Relaxed crystal structures

LiGeI3 (Imm2), relaxed in r2SCAN+rVV10:
{"group": "Imm2", "cell": {"a": 4.222, "b": 5.976, "c": 12.743}, "sites": [["Ge", "2a", 0, 0, 0], ["Li", "2a", 0, 0, 0.3396], ["I", "2b", 0, 0.5, -0.0054], ["I", "2b", 0, 0.5, 0.3349], ["I", "2b", 0, 0.5, 0.6669]]}

LiGeI3 (P1), relaxed in r2SCAN+rVV10:
{"group": "P1", "cell": {"a": 4.264, "b": 6.037, "c": 7.402, "alpha": 65.36, "beta": 72.46, "gamma": 89.45}, "sites": [["Ge", "1a", 0.035, 0.03, 0], ["Li", "1a", 0.6729, 0.6723, 0.6786], ["I", "1a", 0.0072, 0.5009, 0.9894], ["I", "1a", 0.6558, 0.1739, 0.6696], ["I", "1a", 0.3107, 0.841, 0.3363]]}

NaGeI3 (P1), relaxed in r2SCAN+rVV10:
{"group": "P1", "cell": {"a": 4.396, "b": 6.251, "c": 7.595, "alpha": 65.51, "beta": 72.82, "gamma": 88.68}, "sites": [["Ge", "1a", 0, 0, 0], ["Na", "1a", 0.6188, 0.6377, 0.6699], ["I", "1a", 0.95, 0.4345, 1.0125], ["I", "1a", 0.5949, 0.1323, 0.679], ["I", "1a", 0.2787, 0.7997, 0.3196]]}

LiGeBr3 (P1), relaxed in r2SCAN+rVV10:
{"group": "P1", "cell": {"a": 4.023, "b": 5.659, "c": 6.963, "alpha": 63.97, "beta": 72.56, "gamma": 89.29}, "sites": [["Ge", "1a", 0.035, 0.03, 0], ["Li", "1a", 0.6635, 0.6837, 0.6641], ["Br", "1a", 0.0099, 0.4996, 0.9684], ["Br", "1a", 0.6283, 0.1789, 0.6691], ["Br", "1a", 0.281, 0.8566, 0.3408]]}

NaSnI3 (Cm), relaxed in r2SCAN+rVV10:
{"group": "Cm", "cell": {"a": 14.845, "b": 4.498, "c": 6.34, "beta": 115.2}, "sites": [["Na", "2a", 0, 0, 0], ["Sn", "2a", 0.3355, 0, 0.3318], ["I", "2a", 0.0021, 0, 0.5021], ["I", "2a", 0.335, 0, 0.8427], ["I", "2a", 0.6685, 0, 0.1685]]}

NaSnBr3 (Cm), relaxed in r2SCAN+rVV10:
{"group": "Cm", "cell": {"a": 13.771, "b": 4.234, "c": 5.969, "beta": 111.46}, "sites": [["Na", "2a", 0, 0, 0], ["Sn", "2a", 0.3211, 0, 0.333], ["Br", "2a", 0.3421, 0, 0.892], ["Br", "2a", 0.6581, 0, 0.1354], ["Br", "2a", 0.9836, 0, 0.4863]]}

LiSnBr3 (Cm), relaxed in r2SCAN+rVV10:
{"group": "Cm", "cell": {"a": 13.209, "b": 4.037, "c": 5.893, "beta": 109.59}, "sites": [["Li", "2a", 0, 0, 0], ["Sn", "2a", 0.318, 0, 0.3151], ["Br", "2a", 0.3539, 0, 0.8805], ["Br", "2a", 0.6463, 0, 0.0778], ["Br", "2a", 0.9883, 0, 0.462]]}

LiGeBr3 (P1), relaxed in r2SCAN:
{"group": "P1", "cell": {"a": 4.274, "b": 5.719, "c": 7.341, "alpha": 63.72, "beta": 68.89, "gamma": 89.24}, "sites": [["Ge", "1a", 0.035, 0.03, 0], ["Li", "1a", 0.6807, 0.6838, 0.6814], ["Br", "1a", 0.0188, 0.5108, 0.9431], ["Br", "1a", 0.618, 0.1745, 0.679], ["Br", "1a", 0.2289, 0.8797, 0.319]]}
